Relaxed surfaces of La5Se7 (C2/m)

Miller indices refer to the conventional cell with roughly a = 14.2 Å, b = 4.2 Å, c = 12.9 Å, beta = 104.8°. A slab's termination, or an adsorbate's site, needn't be the most stable one. Unless it was free, the lattice is the bulk crystal's, which may come from another functional.

A (001) slab (5 La and 7 Se atoms), relaxed in RPBE with the first 4 atoms held:
12
Lattice="4.2459 0 0 -2.123 7.1989 0 0 0 26.296" pbc="T T F"
Se 0 4.916 11.475
Se 0 1.35 13.172
La 2.123 3.488 13.51
Se 0 5.081 15.197
Se 2.123 5.45 7.961
La 0 3.638 8.778
Se 2.123 1.631 9.504
La 2.123 6.962 10.528
La 2.123 7.188 15.93
Se 2.123 2.034 16.664
La 0 3.876 17.838
Se 2.123 5.739 18.589

A (001) slab (5 La and 7 Se atoms), relaxed in RPBE with the first 7 atoms held:
12
Lattice="4.2459 0 0 -2.123 7.1989 0 0 0 26.296" pbc="T T F"
Se 2.123 5.45 6.711
La 0 3.638 7.528
Se 2.123 1.631 8.254
La 2.123 6.962 9.278
Se 0 4.916 10.225
Se 0 1.35 11.922
La 2.123 3.488 12.26
Se 0 5.206 13.804
La 0 0.061 14.642
Se 2.123 2.132 15.33
La 0 3.982 16.468
Se 2.123 5.814 17.289

A (001) slab with H added as an adsorbate (1 H, 10 La and 14 Se atoms), relaxed in RPBE with the first 14 atoms held:
25
Lattice="2.123 7.1989 0 -8.4919 0 0 0 0 26.296" pbc="T T F"
Se -6.369 5.45 6.711
Se -2.123 5.45 6.711
La -4.246 3.638 7.528
La 0 3.638 7.528
Se -6.369 1.631 8.254
Se -2.123 1.631 8.254
La -6.369 6.962 9.278
La -2.123 6.962 9.278
Se -4.246 4.916 10.225
Se 0 4.916 10.225
Se -4.246 1.35 11.922
Se 0 1.35 11.922
La -6.369 3.488 12.26
La -2.123 3.488 12.26
Se -4.249 5.193 13.871
Se 0.001 5.171 13.878
La -0.02 0.079 14.607
La -4.23 0.011 14.739
Se -6.351 2.152 15.078
Se -2.142 2.164 15.328
La -4.422 3.98 16.69
La 0.193 3.952 16.704
Se -6.37 6.123 17.227
Se -2.108 5.717 17.335
H -6.354 3.278 17.78

A (001) slab with H added as an adsorbate (1 H, 10 La and 14 Se atoms), relaxed in RPBE with the first 14 atoms held:
25
Lattice="2.123 7.1989 0 -8.4919 0 0 0 0 26.296" pbc="T T F"
Se -6.369 5.45 6.711
Se -2.123 5.45 6.711
La -4.246 3.638 7.528
La 0 3.638 7.528
Se -6.369 1.631 8.254
Se -2.123 1.631 8.254
La -6.369 6.962 9.278
La -2.123 6.962 9.278
Se -4.246 4.916 10.225
Se 0 4.916 10.225
Se -4.246 1.35 11.922
Se 0 1.35 11.922
La -6.369 3.488 12.26
La -2.123 3.488 12.26
Se 0.009 5.241 13.596
Se -4.261 5.347 13.835
La -4.125 0.134 14.757
La -0.127 0.148 14.776
Se -2.095 2.401 15.243
Se -6.403 2.236 15.323
H -0.012 6.712 15.82
La -0.003 4.444 16.444
La -4.276 4.098 16.493
Se -2.275 5.917 17.448
Se -6.241 5.926 17.472

A (001) slab with N added as an adsorbate (10 La, 1 N and 14 Se atoms), relaxed in RPBE with the first 14 atoms held:
25
Lattice="2.123 7.1989 0 -8.4919 0 0 0 0 26.296" pbc="T T F"
Se -6.369 5.45 6.711
Se -2.123 5.45 6.711
La -4.246 3.638 7.528
La 0 3.638 7.528
Se -6.369 1.631 8.254
Se -2.123 1.631 8.254
La -6.369 6.962 9.278
La -2.123 6.962 9.278
Se -4.246 4.916 10.225
Se 0 4.916 10.225
Se -4.246 1.35 11.922
Se 0 1.35 11.922
La -6.369 3.488 12.26
La -2.123 3.488 12.26
Se -4.228 5.27 13.763
Se -0.018 5.265 13.756
La -4.226 0.125 14.655
La 2.109 7.163 14.803
Se -6.381 2.153 15.268
Se -2.114 2.207 15.344
La 0.134 4.171 16.549
N -6.374 5.598 16.534
La -4.388 4.171 16.553
Se -2.126 5.936 17.257
Se -6.374 5.189 18.435

A (001) slab with N added as an adsorbate (10 La, 1 N and 14 Se atoms), relaxed in RPBE with the first 16 atoms held:
25
Lattice="2.123 7.1989 0 -8.4919 0 0 0 0 26.296" pbc="T T F"
Se -6.369 5.739 6.457
Se -2.123 5.739 6.457
La -4.246 3.876 7.208
La 0 3.876 7.208
Se -6.369 2.034 8.382
Se -2.123 2.034 8.382
La -6.369 7.188 9.116
La -2.123 7.188 9.116
Se -4.246 5.081 9.849
Se 0 5.081 9.849
La -6.369 3.488 11.536
La -2.123 3.488 11.536
Se -4.246 1.35 11.874
Se 0 1.35 11.874
Se -4.246 4.916 13.571
Se 0 4.916 13.571
La -2.093 6.974 14.579
La -6.387 6.791 14.76
Se -6.372 1.568 15.524
Se -2.117 1.642 15.583
La -4.387 3.734 16.415
La 0.139 3.721 16.407
N -6.373 5.146 16.362
Se -2.118 5.475 17.086
Se -6.375 4.804 18.273

A (001) slab (10 La and 14 Se atoms), relaxed in RPBE with the first 14 atoms held:
24
Lattice="2.123 7.1989 0 -8.4919 0 0 0 0 26.296" pbc="T T F"
Se -6.369 5.45 6.711
Se -2.123 5.45 6.711
La -4.246 3.638 7.528
La 0 3.638 7.528
Se -6.369 1.631 8.254
Se -2.123 1.631 8.254
La -6.369 6.962 9.278
La -2.123 6.962 9.278
Se -4.246 4.916 10.225
Se 0 4.916 10.225
Se -4.246 1.35 11.922
Se 0 1.35 11.922
La -6.369 3.488 12.26
La -2.123 3.488 12.26
Se -4.248 5.208 13.799
Se 0.002 5.212 13.795
La -4.248 0.062 14.635
La 0.001 0.065 14.634
Se -6.371 2.14 15.311
Se -2.121 2.133 15.323
La -4.247 3.986 16.461
La 0 3.989 16.457
Se -6.37 5.827 17.271
Se -2.123 5.818 17.272
